Relaxed structures from a DFT study of P at the coincidence interface of Ru(0001) with N-terminated TiN(111)

They can include metastable forms and reference structures, such as a clean host or a free molecule. Learned potentials proposed many of the starting structures, and made any amorphous part.

A slab (N52PRu96Ti39), relaxed in r2SCAN with the first 42 atoms held:
188
Lattice="10.8172 0 0 -5.4086 9.368 0 0 0 32.32" pbc="T T F"
Ti 9.144 0.447 12.426
Ti 2.055 4.119 12.426
Ti -0.004 6.265 12.419
Ti 2.906 6.959 12.419
Ti -2.037 8.423 12.426
Ti 0.85 9.132 12.419
Ti 4.148 1.972 12.506
Ti 7.049 2.635 12.461
Ti -0.861 3.333 12.506
Ti 4.997 4.84 12.461
Ti -2.885 5.514 12.461
Ti 5.874 7.683 12.506
Ti 1.251 1.207 12.551
N 6.66 4.33 13.327
N 5.814 1.442 13.391
N 8.689 2.129 13.389
N 3.739 3.672 13.389
N -1.234 5.041 13.391
N 4.582 6.506 13.391
N -3.267 7.187 13.389
N 2.965 0.698 13.546
N 0.834 2.946 13.546
N 1.654 5.78 13.539
N -0.399 7.939 13.539
N 2.498 8.637 13.539
N 5.362 9.345 13.546
Ru 1.289 4.349 15.199
Ru -1.455 8.971 15.199
Ru 3.919 9.037 15.199
Ru 2.671 1.917 15.264
Ru 5.382 1.933 15.306
Ru 8.087 2.047 15.318
Ru -0.074 2.081 15.264
Ru 3.969 4.234 15.318
Ru 6.66 4.33 15.319
Ru -1.444 4.422 15.306
Ru 2.573 6.64 15.287
Ru 5.222 6.634 15.306
Ru -2.895 6.707 15.318
Ru -0.114 6.713 15.287
Ru -4.252 8.99 15.264
Ru 1.293 9.004 15.287
N 0.007 0.008 6.518
N 2.911 0.729 6.517
N 5.824 1.448 6.506
N 8.743 2.166 6.508
N 0.835 2.884 6.517
N 3.744 3.607 6.507
N 6.66 4.33 6.499
N -1.244 5.047 6.506
N 1.667 5.767 6.503
N 4.582 6.494 6.506
N -3.325 7.216 6.508
N -0.417 7.935 6.503
N 2.503 8.655 6.503
Ti 1.251 7.452 7.244
Ti 4.575 0.246 7.261
Ti 7.489 0.969 7.253
Ti -0.414 1.687 7.273
Ti 2.5 2.409 7.272
Ti 5.411 3.131 7.253
Ti 8.322 3.848 7.253
Ti 0.421 4.567 7.26
Ti 3.335 5.292 7.253
Ti 6.246 6.011 7.253
Ti -1.662 6.728 7.253
Ti 4.165 8.177 7.261
Ti -3.741 8.892 7.273
N 9.162 0.487 8.803
N 1.251 1.207 8.825
N 4.157 1.929 8.804
N 7.078 2.651 8.794
N -0.827 3.363 8.805
N 2.08 4.084 8.803
N 4.997 4.807 8.794
N -2.913 5.531 8.794
N 0.001 6.249 8.787
N 2.918 6.972 8.788
N 5.832 7.698 8.804
N -2.081 8.418 8.803
N 0.834 9.136 8.788
Ti 0.008 0.005 9.947
Ti 2.913 0.731 9.946
Ti 5.809 1.436 9.916
Ti 8.737 2.156 9.917
Ti 0.833 2.883 9.946
Ti 3.74 3.618 9.917
Ti 6.66 4.33 9.888
Ti -1.226 5.039 9.916
Ti 1.672 5.783 9.905
Ti 4.578 6.514 9.916
Ti -3.314 7.215 9.917
Ti -0.405 7.921 9.905
Ti 2.486 8.652 9.905
N 4.578 0.24 11.142
N 7.492 0.962 11.126
N 5.406 3.124 11.11
N 8.33 3.847 11.11
N 0.425 4.571 11.142
N 3.327 5.293 11.126
N 6.242 6.018 11.11
N -1.657 6.735 11.126
N 1.251 7.452 11.138
N 4.159 8.178 11.142
N -0.404 1.688 11.176
N 2.495 2.399 11.176
N -3.747 8.902 11.176
Ru -0.104 0.438 17.335
Ru 2.595 0.418 17.336
Ru 5.296 0.414 17.346
Ru 8.017 0.429 17.341
Ru 1.26 2.767 17.338
Ru -0.084 5.107 17.347
Ru 2.603 5.104 17.335
Ru -1.459 7.457 17.336
Ru 1.252 7.453 17.334
Ru 3.949 7.47 17.348
Ru -1.436 2.776 17.369
Ru 3.953 2.751 17.366
Ru 6.663 2.776 17.377
Ru -2.813 5.113 17.372
Ru 5.31 5.103 17.373
Ru -4.173 7.465 17.364
Ru -0.094 1.993 19.495
Ru 2.605 1.983 19.489
Ru 5.313 1.985 19.489
Ru 8.017 1.994 19.475
Ru -1.45 4.338 19.489
Ru 1.257 4.327 19.473
Ru 3.96 4.323 19.486
Ru 6.658 4.331 19.499
Ru -2.812 6.673 19.483
Ru -0.101 6.671 19.465
Ru 2.605 6.67 19.468
Ru 5.3 6.667 19.483
Ru -4.163 9.015 19.49
Ru -1.458 9.009 19.471
Ru 1.254 9.014 19.471
Ru 3.955 9.019 19.477
Ru -0.102 0.427 21.625
Ru 2.605 0.426 21.634
Ru 5.307 0.424 21.62
Ru 8.012 0.428 21.637
Ru -1.455 2.768 21.638
Ru 1.25 2.772 21.643
Ru 3.954 2.768 21.638
Ru 6.662 2.767 21.642
Ru -2.805 5.114 21.623
Ru -0.099 5.114 21.64
Ru 2.599 5.113 21.637
Ru 5.306 5.112 21.643
Ru -4.158 7.457 21.628
Ru -1.453 7.457 21.627
Ru 1.25 7.454 21.631
Ru 3.951 7.456 21.64
Ru -0.103 1.988 23.774
Ru 2.601 1.988 23.767
Ru 5.309 1.986 23.773
Ru 8.012 1.989 23.752
Ru -1.455 4.33 23.771
Ru 1.246 4.33 23.766
Ru 3.956 4.328 23.768
Ru 6.661 4.329 23.775
Ru -2.808 6.682 23.77
Ru -0.103 6.674 23.764
Ru 2.601 6.676 23.767
Ru 5.307 6.674 23.765
Ru -4.153 9.011 23.772
Ru -1.461 9.012 23.768
Ru 1.249 9.016 23.769
Ru 3.955 9.018 23.77
Ru -0.067 0.41 25.811
Ru 2.604 0.435 25.815
Ru 5.274 0.406 25.808
Ru 1.238 2.774 25.822
Ru 3.968 2.771 25.817
Ru -0.105 5.103 25.819
Ru 2.602 5.114 25.805
Ru 5.308 5.1 25.817
Ru -2.805 5.152 25.807
Ru -4.164 7.452 25.811
Ru -1.448 7.452 25.812
Ru 1.26 7.463 25.816
Ru 3.943 7.462 25.819
Ru 8.011 0.298 25.876
Ru -1.34 2.836 25.875
Ru 6.548 2.834 25.878
P 8.016 1.988 27.417

A slab (N52PRu96Ti39), relaxed in r2SCAN with the first 42 atoms held:
188
Lattice="10.8172 0 0 -5.4086 9.368 0 0 0 32.32" pbc="T T F"
Ti 9.144 0.447 12.426
Ti 2.055 4.119 12.426
Ti -0.004 6.265 12.419
Ti 2.906 6.959 12.419
Ti -2.037 8.423 12.426
Ti 0.85 9.132 12.419
Ti 4.148 1.972 12.506
Ti 7.049 2.635 12.461
Ti -0.861 3.333 12.506
Ti 4.997 4.84 12.461
Ti -2.885 5.514 12.461
Ti 5.874 7.683 12.506
Ti 1.251 1.207 12.551
N 6.66 4.33 13.327
N 5.814 1.442 13.391
N 8.689 2.129 13.389
N 3.739 3.672 13.389
N -1.234 5.041 13.391
N 4.582 6.506 13.391
N -3.267 7.187 13.389
N 2.965 0.698 13.546
N 0.834 2.946 13.546
N 1.654 5.78 13.539
N -0.399 7.939 13.539
N 2.498 8.637 13.539
N 5.362 9.345 13.546
Ru 1.289 4.349 15.199
Ru -1.455 8.971 15.199
Ru 3.919 9.037 15.199
Ru 2.671 1.917 15.264
Ru 5.382 1.933 15.306
Ru 8.087 2.047 15.318
Ru -0.074 2.081 15.264
Ru 3.969 4.234 15.318
Ru 6.66 4.33 15.319
Ru -1.444 4.422 15.306
Ru 2.573 6.64 15.287
Ru 5.222 6.634 15.306
Ru -2.895 6.707 15.318
Ru -0.114 6.713 15.287
Ru -4.252 8.99 15.264
Ru 1.293 9.004 15.287
P 4.168 8.181 5.488
N 4.53 6.702 6.411
N 2.705 8.6 6.409
N 5.26 9.232 6.422
N 2.889 0.714 6.502
N 5.849 1.442 6.49
N 8.741 2.158 6.492
N 0.811 2.859 6.5
N 3.738 3.638 6.494
N 6.645 4.367 6.486
N -1.246 5.05 6.494
N 1.676 5.776 6.485
N -3.335 7.224 6.493
N -0.381 7.931 6.486
Ti 3.324 5.304 7.25
Ti 1.267 7.442 7.246
Ti 4.578 0.243 7.26
Ti 7.497 0.977 7.253
Ti -0.434 1.687 7.27
Ti 2.495 2.41 7.272
Ti 5.41 3.137 7.255
Ti 8.314 3.865 7.263
Ti 0.413 4.556 7.271
Ti 6.248 6.033 7.253
Ti -1.644 6.731 7.265
Ti -3.744 8.883 7.269
Ti 4.165 8.183 7.858
N 7.073 2.653 8.748
N 4.99 4.837 8.748
N -0.004 6.257 8.741
N 0.859 9.132 8.74
N 9.156 0.513 8.815
N 1.233 1.192 8.778
N 4.157 1.932 8.76
N -0.82 3.366 8.758
N 2.08 4.084 8.759
N -2.918 5.528 8.752
N 2.897 6.957 8.796
N 5.855 7.693 8.814
N -2.077 8.422 8.758
Ti 2.921 0.74 9.945
Ti 5.806 1.437 9.911
Ti 8.752 2.122 9.93
Ti 0.844 2.906 9.934
Ti 3.736 3.608 9.915
Ti 6.678 4.311 9.882
Ti -1.222 5.04 9.908
Ti 1.696 5.814 9.914
Ti -3.355 7.23 9.924
Ti -0.427 7.923 9.894
Ti 0.048 0.042 10.019
Ti 4.587 6.458 9.993
Ti 2.44 8.664 9.982
N 4.575 0.243 11.133
N 7.481 0.981 11.141
N 5.408 3.121 11.096
N 8.326 3.866 11.098
N 0.409 4.562 11.135
N 3.319 5.276 11.144
N 6.258 6.003 11.123
N -1.64 6.735 11.117
N -0.398 1.707 11.191
N 2.499 2.404 11.165
N 1.23 7.446 11.155
N 4.16 8.177 11.172
N -3.729 8.903 11.193
Ru -0.105 0.437 17.337
Ru 2.594 0.418 17.337
Ru 5.295 0.413 17.345
Ru 8.016 0.429 17.335
Ru 1.262 2.764 17.334
Ru -0.085 5.107 17.345
Ru 2.603 5.104 17.336
Ru -1.46 7.455 17.336
Ru 1.25 7.452 17.333
Ru 3.949 7.468 17.346
Ru 3.952 2.749 17.363
Ru -1.437 2.775 17.363
Ru 6.664 2.775 17.372
Ru -2.814 5.112 17.373
Ru 5.309 5.103 17.373
Ru -4.173 7.464 17.364
Ru -0.097 1.99 19.489
Ru 2.604 1.978 19.491
Ru 5.314 1.982 19.483
Ru 8.015 1.992 19.483
Ru -1.454 4.335 19.484
Ru 1.256 4.325 19.47
Ru 3.958 4.32 19.484
Ru 6.66 4.328 19.494
Ru -2.813 6.67 19.485
Ru -0.104 6.67 19.465
Ru 2.604 6.667 19.465
Ru 5.301 6.666 19.484
Ru -4.165 9.013 19.491
Ru -1.459 9.007 19.471
Ru 1.252 9.014 19.465
Ru 3.954 9.018 19.471
Ru -0.104 0.424 21.64
Ru 2.603 0.424 21.64
Ru 5.307 0.421 21.636
Ru 8.011 0.421 21.631
Ru -1.453 2.766 21.634
Ru 1.249 2.768 21.639
Ru 3.953 2.765 21.633
Ru 6.659 2.765 21.638
Ru -2.805 5.11 21.638
Ru -0.1 5.111 21.635
Ru 2.598 5.11 21.631
Ru 5.304 5.109 21.637
Ru -4.16 7.452 21.634
Ru -1.452 7.453 21.632
Ru 1.25 7.451 21.625
Ru 3.951 7.452 21.636
Ru -0.103 1.985 23.77
Ru 2.6 1.985 23.77
Ru 5.304 1.985 23.767
Ru 8.01 1.984 23.767
Ru -1.455 4.327 23.767
Ru 1.248 4.327 23.765
Ru 3.952 4.327 23.767
Ru 6.657 4.328 23.769
Ru -2.808 6.671 23.767
Ru -0.103 6.67 23.766
Ru 2.6 6.669 23.766
Ru 5.305 6.67 23.768
Ru -4.16 9.012 23.77
Ru -1.456 9.011 23.765
Ru 1.249 9.01 23.766
Ru 3.952 9.011 23.765
Ru -0.102 0.424 25.816
Ru 2.601 0.425 25.816
Ru 5.309 0.422 25.813
Ru 8.01 0.423 25.813
Ru -1.454 2.767 25.812
Ru 1.249 2.766 25.815
Ru 3.954 2.765 25.812
Ru 6.659 2.765 25.811
Ru -2.806 5.109 25.811
Ru -0.102 5.112 25.813
Ru 2.601 5.109 25.812
Ru 5.304 5.108 25.811
Ru 1.249 7.45 25.811
Ru 3.951 7.449 25.813
Ru -4.16 7.45 25.812
Ru -1.453 7.451 25.813

A slab (N52PRu95Ti39), relaxed in r2SCAN with the first 42 atoms held:
187
Lattice="10.8172 0 0 -5.4086 9.368 0 0 0 32.32" pbc="T T F"
Ti 9.144 0.447 12.426
Ti 2.055 4.119 12.426
Ti -0.004 6.265 12.419
Ti 2.906 6.959 12.419
Ti -2.037 8.423 12.426
Ti 0.85 9.132 12.419
Ti 4.148 1.972 12.506
Ti 7.049 2.635 12.461
Ti -0.861 3.333 12.506
Ti 4.997 4.84 12.461
Ti -2.885 5.514 12.461
Ti 5.874 7.683 12.506
Ti 1.251 1.207 12.551
N 6.66 4.33 13.327
N 5.814 1.442 13.391
N 8.689 2.129 13.389
N 3.739 3.672 13.389
N -1.234 5.041 13.391
N 4.582 6.506 13.391
N -3.267 7.187 13.389
N 2.965 0.698 13.546
N 0.834 2.946 13.546
N 1.654 5.78 13.539
N -0.399 7.939 13.539
N 2.498 8.637 13.539
N 5.362 9.345 13.546
Ru 1.289 4.349 15.199
Ru -1.455 8.971 15.199
Ru 3.919 9.037 15.199
Ru 2.671 1.917 15.264
Ru 5.382 1.933 15.306
Ru 8.087 2.047 15.318
Ru -0.074 2.081 15.264
Ru 3.969 4.234 15.318
Ru 6.66 4.33 15.319
Ru -1.444 4.422 15.306
Ru 2.573 6.64 15.287
Ru 5.222 6.634 15.306
Ru -2.895 6.707 15.318
Ru -0.114 6.713 15.287
Ru -4.252 8.99 15.264
Ru 1.293 9.004 15.287
N 0.007 0.009 6.518
N 2.911 0.729 6.518
N 5.825 1.448 6.506
N 8.743 2.166 6.507
N 0.835 2.884 6.517
N 3.744 3.608 6.507
N 6.66 4.33 6.499
N -1.244 5.048 6.505
N 1.667 5.767 6.503
N 4.582 6.494 6.506
N -3.325 7.216 6.507
N -0.416 7.935 6.503
N 2.503 8.655 6.503
Ti 1.251 7.452 7.243
Ti 4.576 0.246 7.261
Ti 7.489 0.969 7.253
Ti -0.414 1.688 7.272
Ti 2.5 2.41 7.272
Ti 5.411 3.131 7.253
Ti 8.323 3.848 7.252
Ti 0.421 4.567 7.26
Ti 3.335 5.292 7.253
Ti 6.246 6.011 7.253
Ti -1.662 6.728 7.253
Ti 4.165 8.177 7.261
Ti -3.74 8.893 7.272
N 9.162 0.487 8.803
N 1.251 1.207 8.825
N 4.157 1.929 8.804
N 7.078 2.651 8.794
N -0.827 3.363 8.805
N 2.081 4.084 8.803
N 4.997 4.807 8.794
N -2.913 5.531 8.794
N 0.002 6.249 8.787
N 2.918 6.972 8.788
N 5.832 7.698 8.805
N -2.08 8.418 8.803
N 0.834 9.137 8.788
Ti 0.008 0.006 9.947
Ti 2.913 0.732 9.947
Ti 5.809 1.436 9.916
Ti 8.737 2.157 9.917
Ti 0.833 2.884 9.946
Ti 3.74 3.617 9.918
Ti 6.66 4.33 9.888
Ti -1.226 5.04 9.916
Ti 1.673 5.784 9.904
Ti 4.578 6.514 9.917
Ti -3.314 7.215 9.917
Ti -0.405 7.922 9.905
Ti 2.486 8.652 9.905
N 4.578 0.24 11.142
N 7.493 0.962 11.126
N 5.407 3.124 11.11
N 8.331 3.848 11.11
N 0.425 4.572 11.142
N 3.326 5.293 11.126
N 6.242 6.018 11.11
N -1.657 6.735 11.126
N 1.251 7.452 11.139
N 4.159 8.178 11.142
N -0.403 1.688 11.176
N 2.495 2.399 11.176
N -3.747 8.902 11.176
Ru -0.105 0.437 17.337
Ru 2.593 0.417 17.337
Ru 5.295 0.412 17.346
Ru 8.016 0.428 17.336
Ru 1.26 2.765 17.337
Ru -0.087 5.107 17.349
Ru 2.603 5.102 17.338
Ru -1.461 7.457 17.337
Ru 1.249 7.454 17.336
Ru 3.949 7.469 17.348
Ru -1.436 2.777 17.364
Ru 3.949 2.751 17.365
Ru 6.663 2.775 17.382
Ru -2.812 5.114 17.373
Ru 5.307 5.104 17.373
Ru -4.174 7.465 17.365
Ru -0.097 1.992 19.492
Ru 2.6 1.981 19.491
Ru 5.311 1.982 19.48
Ru 8.015 1.992 19.481
Ru -1.454 4.337 19.491
Ru 1.255 4.327 19.474
Ru 3.957 4.323 19.492
Ru 6.659 4.331 19.491
Ru -2.814 6.674 19.485
Ru -0.105 6.671 19.469
Ru 2.601 6.668 19.468
Ru 5.297 6.668 19.484
Ru -4.166 9.015 19.496
Ru -1.461 9.008 19.472
Ru 1.252 9.016 19.474
Ru 3.953 9.018 19.472
Ru -0.108 0.426 21.648
Ru 2.604 0.428 21.647
Ru 5.304 0.417 21.628
Ru 8.008 0.419 21.625
Ru -1.451 2.773 21.627
Ru 1.246 2.768 21.638
Ru 3.945 2.77 21.625
Ru 6.656 2.767 21.643
Ru -2.802 5.115 21.63
Ru -0.107 5.11 21.64
Ru 2.601 5.108 21.636
Ru 5.297 5.114 21.631
Ru -4.163 7.452 21.642
Ru -1.458 7.457 21.631
Ru 1.247 7.459 21.631
Ru 3.95 7.455 21.635
Ru 5.299 1.985 23.739
Ru 8.008 1.986 23.743
Ru 6.655 4.332 23.744
Ru -0.108 1.992 23.78
Ru 2.599 1.992 23.781
Ru -1.455 4.331 23.772
Ru 1.245 4.332 23.766
Ru 3.947 4.33 23.773
Ru -2.808 6.669 23.777
Ru -0.104 6.67 23.767
Ru 2.594 6.67 23.766
Ru 5.298 6.668 23.779
Ru -4.162 9.014 23.772
Ru -1.453 9.014 23.776
Ru 1.247 9.011 23.771
Ru 3.944 9.014 23.776
P 6.629 2.775 25.696
Ru -0.107 0.428 25.818
Ru 2.601 0.429 25.82
Ru 5.282 0.408 25.826
Ru 8.029 0.405 25.827
Ru -1.431 2.758 25.826
Ru 1.243 2.775 25.814
Ru 3.922 2.757 25.826
Ru -2.803 5.141 25.826
Ru -0.1 5.118 25.82
Ru 2.592 5.114 25.818
Ru 5.298 5.141 25.827
Ru -1.45 7.449 25.811
Ru 1.243 7.446 25.817
Ru 3.94 7.45 25.812
Ru -4.163 7.45 25.816

A slab (N52PRu96Ti39), relaxed in r2SCAN with the first 42 atoms held:
188
Lattice="10.8172 0 0 -5.4086 9.368 0 0 0 32.32" pbc="T T F"
Ti 9.144 0.447 12.426
Ti 2.055 4.119 12.426
Ti -0.004 6.265 12.419
Ti 2.906 6.959 12.419
Ti -2.037 8.423 12.426
Ti 0.85 9.132 12.419
Ti 4.148 1.972 12.506
Ti 7.049 2.635 12.461
Ti -0.861 3.333 12.506
Ti 4.997 4.84 12.461
Ti -2.885 5.514 12.461
Ti 5.874 7.683 12.506
Ti 1.251 1.207 12.551
N 6.66 4.33 13.327
N 5.814 1.442 13.391
N 8.689 2.129 13.389
N 3.739 3.672 13.389
N -1.234 5.041 13.391
N 4.582 6.506 13.391
N -3.267 7.187 13.389
N 2.965 0.698 13.546
N 0.834 2.946 13.546
N 1.654 5.78 13.539
N -0.399 7.939 13.539
N 2.498 8.637 13.539
N 5.362 9.345 13.546
Ru 1.289 4.349 15.199
Ru -1.455 8.971 15.199
Ru 3.919 9.037 15.199
Ru 2.671 1.917 15.264
Ru 5.382 1.933 15.306
Ru 8.087 2.047 15.318
Ru -0.074 2.081 15.264
Ru 3.969 4.234 15.318
Ru 6.66 4.33 15.319
Ru -1.444 4.422 15.306
Ru 2.573 6.64 15.287
Ru 5.222 6.634 15.306
Ru -2.895 6.707 15.318
Ru -0.114 6.713 15.287
Ru -4.252 8.99 15.264
Ru 1.293 9.004 15.287
P 4.994 4.81 5.558
N 3.891 3.75 6.406
N 6.46 4.387 6.404
N 4.625 6.293 6.406
N 2.916 0.768 6.492
N 5.831 1.458 6.548
N 8.728 2.186 6.482
N 0.854 2.885 6.491
N -1.287 5.034 6.482
N 1.667 5.754 6.542
N -0.42 7.934 6.485
N 2.529 8.629 6.476
N 5.402 9.358 6.492
N -3.341 7.22 6.551
Ti 2.519 2.439 7.228
Ti 8.279 3.852 7.211
Ti 4.175 8.148 7.226
Ti 4.57 0.228 7.283
Ti 7.518 0.941 7.268
Ti -0.417 1.689 7.266
Ti 0.379 4.553 7.276
Ti -1.65 6.734 7.276
Ti 1.236 7.462 7.266
Ti -3.738 8.936 7.288
Ti 5.438 3.003 7.497
Ti 3.207 5.325 7.491
Ti 6.33 6.108 7.495
N 9.159 0.478 8.742
N -0.835 3.366 8.747
N 2.931 6.968 8.743
N 1.255 1.212 8.766
N 4.152 1.946 8.761
N 7.078 2.664 8.753
N 2.09 4.078 8.76
N -2.927 5.518 8.754
N -0.016 6.25 8.759
N 5.817 7.693 8.76
N -2.073 8.432 8.778
N 0.84 9.121 8.759
N 4.996 4.807 8.853
Ti 2.931 0.754 9.944
Ti 8.729 2.146 9.904
Ti 0.83 2.895 9.934
Ti -1.252 5.048 9.912
Ti -0.402 7.921 9.915
Ti 2.494 8.623 9.907
Ti -5.387 9.366 9.936
Ti 5.825 1.406 9.955
Ti 3.741 3.625 9.974
Ti 6.647 4.337 9.953
Ti 1.642 5.789 9.952
Ti 4.574 6.5 9.97
Ti -3.301 7.25 9.961
N 4.581 0.24 11.15
N 7.499 0.959 11.124
N 5.409 3.114 11.125
N 8.336 3.84 11.106
N 0.415 4.566 11.141
N 3.318 5.295 11.145
N 6.251 6.024 11.126
N -1.655 6.737 11.13
N 1.246 7.456 11.148
N 4.162 8.187 11.143
N -0.405 1.69 11.158
N 2.485 2.397 11.176
N -3.749 8.911 11.177
Ru -0.106 0.437 17.336
Ru 2.593 0.418 17.337
Ru 5.293 0.413 17.345
Ru 8.015 0.429 17.335
Ru 1.26 2.765 17.336
Ru -0.085 5.106 17.347
Ru 2.601 5.103 17.336
Ru -1.461 7.455 17.336
Ru 1.249 7.452 17.333
Ru 3.948 7.468 17.346
Ru 3.95 2.749 17.364
Ru -1.437 2.775 17.364
Ru 6.663 2.775 17.373
Ru -2.815 5.112 17.373
Ru 5.309 5.103 17.373
Ru -4.174 7.464 17.364
Ru -0.099 1.99 19.491
Ru 2.602 1.979 19.491
Ru 5.312 1.982 19.484
Ru 8.014 1.992 19.484
Ru -1.456 4.336 19.485
Ru 1.255 4.325 19.472
Ru 3.956 4.321 19.484
Ru 6.658 4.328 19.495
Ru -2.815 6.671 19.485
Ru -0.106 6.67 19.466
Ru 2.602 6.667 19.466
Ru 5.299 6.667 19.484
Ru -4.166 9.014 19.491
Ru -1.461 9.008 19.472
Ru 1.25 9.015 19.466
Ru 3.952 9.019 19.471
Ru -0.107 0.424 21.64
Ru 2.6 0.425 21.641
Ru 5.304 0.422 21.637
Ru 8.008 0.422 21.632
Ru -1.456 2.767 21.634
Ru 1.247 2.769 21.64
Ru 3.95 2.766 21.634
Ru 6.656 2.766 21.639
Ru -2.808 5.111 21.639
Ru -0.103 5.112 21.637
Ru 2.596 5.111 21.632
Ru 5.301 5.11 21.638
Ru -4.163 7.453 21.634
Ru -1.455 7.454 21.633
Ru 1.247 7.452 21.626
Ru 3.948 7.452 21.636
Ru -0.107 1.986 23.771
Ru 2.596 1.986 23.771
Ru 5.301 1.986 23.768
Ru 8.007 1.986 23.768
Ru -1.459 4.328 23.768
Ru 1.245 4.328 23.766
Ru 3.948 4.328 23.768
Ru 6.653 4.329 23.77
Ru -2.811 6.672 23.768
Ru -0.107 6.671 23.767
Ru 2.596 6.67 23.767
Ru 5.301 6.671 23.769
Ru -4.163 9.013 23.771
Ru -1.459 9.012 23.766
Ru 1.246 9.011 23.767
Ru 3.949 9.012 23.766
Ru -0.105 0.425 25.816
Ru 2.597 0.426 25.816
Ru 5.305 0.423 25.813
Ru 8.006 0.424 25.814
Ru -1.458 2.768 25.813
Ru 1.245 2.767 25.816
Ru 3.95 2.766 25.813
Ru 6.655 2.766 25.812
Ru -2.81 5.11 25.812
Ru -0.106 5.113 25.814
Ru 2.597 5.11 25.813
Ru 5.301 5.109 25.812
Ru -4.164 7.452 25.813
Ru -1.457 7.452 25.814
Ru 1.246 7.451 25.811
Ru 3.947 7.45 25.814
